Relaxed crystal structures

Ca3Hg5Fe2O10 (Cm), relaxed in r2SCAN+U:
{"group": "Cm", "cell": {"a": 6.05, "b": 3.487, "c": 30.137, "beta": 95.06}, "sites": [["Ca", "2a", 0, 0, 0], ["Ca", "2a", 0.0385, 0, 0.5008], ["Ca", "2a", 0.3189, 0, 0.2081], ["Hg", "2a", 0.1091, 0, 0.3129], ["Hg", "2a", 0.1406, 0, 0.9009], ["Hg", "2a", 0.2503, 0, 0.3961], ["Hg", "2a", 0.6595, 0, 0.104], ["Hg", "2a", 0.8969, 0, 0.5999], ["Fe", "2a", 0.1657, 0, 0.7091], ["Fe", "2a", 0.872, 0, 0.7916], ["O", "2a", 0.1439, 0, 0.6492], ["O", "2a", 0.1952, 0, 0.78], ["O", "2a", 0.3253, 0, 0.9591], ["O", "2a", 0.3581, 0, 0.4611], ["O", "2a", 0.6332, 0, 0.1686], ["O", "2a", 0.6857, 0, 0.0395], ["O", "2a", 0.712, 0, 0.5417], ["O", "2a", 0.8426, 0, 0.7208], ["O", "2a", 0.8937, 0, 0.8515], ["O", "2a", 0.9999, 0, 0.248]]}
